Relaxed structures: I-42d CuGaS2(110) on Cc Cu2GeS3(010)

1 cell of CuGaS2(110) on 1 of Cu2GeS3(010), with [1-1-1] along [100]; the film is strained by −0.2% and −0.9% in the plane and +0.5% along its normal. The learned potential PET-MAD placed the film on the substrate, for up to three pairs of terminations. DFT then relaxed up to 6 Å on each side of the interface, with the rest of the substrate held and the rest of the film rigid, and the same atoms of each slab alone.

The interface (28 Cu, 12 Ga, 8 Ge and 48 S atoms), relaxed in r2SCAN+rVV10:
96
Lattice="6.4006 0 0 2.0957 6.0674 0 0 0 57.6" pbc="T T F"
S 4.347 5.29 6.991
S 6.481 2.336 7.084
Ge 4.618 3.259 7.671
Cu 0.426 0.239 7.778
S 3.253 2.242 9.039
Cu 5.266 6.007 8.982
Cu 1.083 2.986 9.062
S 7.461 5.287 9.132
Cu 4.253 3.042 10.942
S 4.297 5.325 10.941
Ge 2.177 5.94 10.911
S 6.411 2.219 10.958
S 3.251 2.277 12.83
S 7.448 5.258 12.808
Cu 5.296 6.067 12.837
Ge 1.139 2.917 12.863
S 6.424 2.263 14.649
Cu 4.281 3.032 14.703
S 4.271 5.297 14.711
Cu 2.129 6.066 14.657
Cu 1.048 3.033 16.523
S 7.499 5.311 16.53
Ge 5.387 5.951 16.497
S 3.2 2.224 16.552
S 6.451 2.277 18.415
Ge 4.34 2.917 18.448
S 4.248 5.258 18.393
Cu 2.096 6.067 18.422
S 3.224 2.263 20.234
Cu 5.329 6.066 20.242
Cu 1.081 3.032 20.288
S 7.472 5.297 20.296
S 6.4 2.224 22.137
Cu 4.249 3.033 22.108
S 4.299 5.311 22.115
Ge 2.187 5.951 22.082
S 3.244 2.266 23.973
Ge 1.144 2.91 24.034
S 7.441 5.253 23.979
Cu 5.287 6.063 24.016
S 6.409 2.262 25.807
Cu 4.275 3.004 25.842
Cu 2.155 6.064 25.805
S 4.274 5.264 25.88
Cu 1.111 2.99 27.646
Ge 3.176 0.043 27.656
S 3.25 2.249 27.71
S 7.429 5.289 27.667
S 4.262 5.265 29.55
S 6.424 2.275 29.55
Cu 4.258 2.985 29.578
Ga 2.099 6.065 29.554
Ga 1.073 3.009 31.44
S 7.46 5.298 31.434
Cu 5.297 6.031 31.419
S 3.219 2.249 31.457
S 6.421 2.26 33.323
Ga 4.269 3.011 33.333
S 4.256 5.293 33.313
Cu 2.103 6.048 33.314
S 3.209 2.265 35.205
Cu 1.06 3.019 35.205
S 7.46 5.296 35.196
Ga 5.303 6.048 35.201
S 6.409 2.265 37.082
Cu 4.259 3.019 37.085
S 4.26 5.297 37.091
Ga 2.104 6.047 37.086
S 3.211 2.263 38.965
Ga 1.055 3.014 38.97
S 7.457 5.299 38.974
Cu 5.308 6.052 38.974
S 6.412 2.264 40.86
Ga 4.256 3.014 40.855
S 4.256 5.299 40.851
Cu 2.107 6.053 40.854
S 3.209 2.265 42.743
Cu 1.06 3.019 42.743
S 7.46 5.296 42.734
Ga 5.303 6.048 42.739
S 6.409 2.265 44.62
Cu 4.259 3.019 44.623
S 4.26 5.297 44.629
Ga 2.104 6.047 44.624
S 3.23 2.278 46.501
Ga 1.066 2.993 46.502
S 7.456 5.281 46.522
Cu 5.309 6.066 46.521
S 6.39 2.201 48.353
Ga 4.282 3.079 48.393
S 4.187 5.349 48.387
Cu 8.292 5.944 48.578
Cu 1.347 3.268 49.742
Ga 3.672 0.137 49.75
S 3.301 2.289 50.277
S 7.517 5.274 50.609

The strained slab of I-42d CuGaS2(110) alone (12 Cu, 12 Ga and 24 S atoms), relaxed in r2SCAN+rVV10:
48
Lattice="6.4006 0 0 2.0957 6.0674 0 0 0 34.56" pbc="T T F"
S 4.317 5.273 6.578
S 6.489 2.287 6.908
Ga 0.46 0.131 7.43
Cu 4.532 3.268 7.431
Cu 5.109 5.955 8.599
S 3.192 2.204 8.84
Ga 1.074 3.071 8.793
S 7.384 5.346 8.806
S 6.433 2.277 10.69
Ga 4.272 2.995 10.694
S 4.256 5.283 10.665
Cu 2.102 6.063 10.672
S 3.209 2.265 12.57
Cu 1.06 3.019 12.57
S 7.46 5.296 12.562
Ga 5.303 6.048 12.566
S 6.409 2.265 14.447
Cu 4.259 3.019 14.45
S 4.26 5.297 14.457
Ga 2.104 6.047 14.451
S 3.211 2.263 16.331
Ga 1.055 3.014 16.335
S 7.457 5.299 16.339
Cu 5.308 6.052 16.339
S 6.412 2.264 18.226
Ga 4.256 3.014 18.22
S 4.256 5.299 18.216
Cu 2.107 6.053 18.219
S 3.209 2.265 20.108
Cu 1.06 3.019 20.108
S 7.46 5.296 20.1
Ga 5.303 6.048 20.105
S 6.409 2.265 21.985
Cu 4.259 3.019 21.988
S 4.26 5.297 21.995
Ga 2.104 6.047 21.989
S 3.23 2.278 23.866
Ga 1.066 2.993 23.868
S 7.456 5.281 23.887
Cu 5.309 6.066 23.886
S 6.39 2.201 25.719
Ga 4.282 3.079 25.758
S 4.187 5.349 25.752
Cu 8.292 5.944 25.943
Ga 3.672 0.137 27.116
Cu 1.347 3.268 27.107
S 3.301 2.289 27.642
S 7.517 5.274 27.974
